Relaxed structures from a DFT study of interstitial W inside the layer in free-standing monolayer WSe2 (2H) under 2% biaxial compression

They can include metastable forms and reference structures, such as a clean host or a free molecule. Learned potentials proposed many of the starting structures, and made any amorphous part.

A slab (Se72W37, charge -2), relaxed in rev-vdW-DF2:
109
Lattice="19.4298 0 0 -9.7149 16.8267 0 0 0 19" pbc="T T F"
Se 0 2.091 7.262
Se 6.468 1.867 7.623
Se 9.715 1.877 7.63
Se 12.962 1.867 7.623
Se 4.872 4.677 7.638
Se 8.1 4.683 7.636
Se 11.33 4.683 7.636
Se 14.558 4.677 7.637
Se -3.238 7.488 7.623
Se 0 7.46 7.626
Se 3.238 7.487 7.623
Se -1.622 10.281 7.641
Se 1.622 10.281 7.641
Se 0 13.084 7.632
Se -7.964 15.803 7.563
Se 7.966 15.805 7.565
Se -1.621 15.887 7.632
Se 1.621 15.887 7.631
Se 3.185 1.862 7.744
Se 16.245 1.862 7.743
Se -1.658 4.64 7.703
Se 1.658 4.64 7.703
Se 6.488 7.495 7.651
Se 9.715 7.498 7.655
Se 12.942 7.495 7.652
Se -4.865 10.29 7.659
Se 4.865 10.29 7.658
Se 8.114 10.318 7.686
Se 11.316 10.318 7.687
Se -6.508 13.101 7.747
Se -3.254 13.092 7.654
Se 3.254 13.092 7.653
Se 6.509 13.102 7.746
Se -4.874 15.91 7.71
Se 4.875 15.91 7.709
Se 9.715 13.149 7.795
W 0.003 0.165 8.82
W 9.715 0.001 9.331
W 12.924 0.015 9.35
W 8.089 2.802 9.337
W 11.341 2.802 9.337
W 0 5.62 9.347
W 6.484 5.614 9.346
W 9.715 5.615 9.345
W 12.946 5.614 9.346
W -1.613 8.404 9.341
W 1.613 8.404 9.341
W 0 11.217 9.34
W -1.612 14.016 9.344
W 1.612 14.016 9.344
W 6.506 0.015 9.351
W -1.379 2.726 9.371
W 1.379 2.726 9.371
W 4.905 2.83 9.355
W 14.525 2.831 9.355
W 3.299 5.65 9.351
W 16.13 5.65 9.35
W -4.845 8.411 9.353
W 4.845 8.411 9.353
W 8.101 8.425 9.368
W 11.329 8.425 9.369
W -3.232 11.218 9.356
W 3.232 11.218 9.355
W 6.467 11.195 9.39
W 9.715 11.225 9.427
W 12.963 11.195 9.391
W -4.83 14.021 9.399
W 4.83 14.022 9.398
W -6.515 16.764 9.442
W 6.514 16.765 9.442
W -8.074 14.086 9.496
W 8.075 14.086 9.496
Se 3.197 1.917 11.021
Se 9.715 1.874 11.034
Se 16.232 1.918 11.022
Se -1.651 4.681 11.02
Se 1.651 4.68 11.02
Se 8.102 4.674 11.048
Se 11.328 4.674 11.048
Se -1.607 10.273 11.047
Se 1.608 10.273 11.047
Se 0 13.081 11.05
Se -1.596 15.891 11.048
Se 1.596 15.89 11.047
Se 6.487 1.876 11.07
Se 12.943 1.876 11.07
Se 4.877 4.685 11.063
Se 14.553 4.685 11.063
Se -3.228 7.488 11.071
Se 0 7.468 11.058
Se 3.228 7.488 11.071
Se 6.475 7.476 11.058
Se 9.715 7.471 11.065
Se 12.955 7.476 11.058
Se -4.829 10.263 11.073
Se 4.829 10.263 11.072
Se 8.086 10.27 11.105
Se 11.344 10.27 11.105
Se -6.419 13.025 11.107
Se 6.419 13.025 11.107
Se -3.203 13.076 11.077
Se 3.203 13.076 11.076
Se -4.768 15.911 11.079
Se 4.767 15.911 11.079
W 9.716 16.78 11.133
Se 9.715 13.087 11.154
Se -7.654 15.681 11.581
Se 7.654 15.681 11.579
Se 0 2.236 11.738
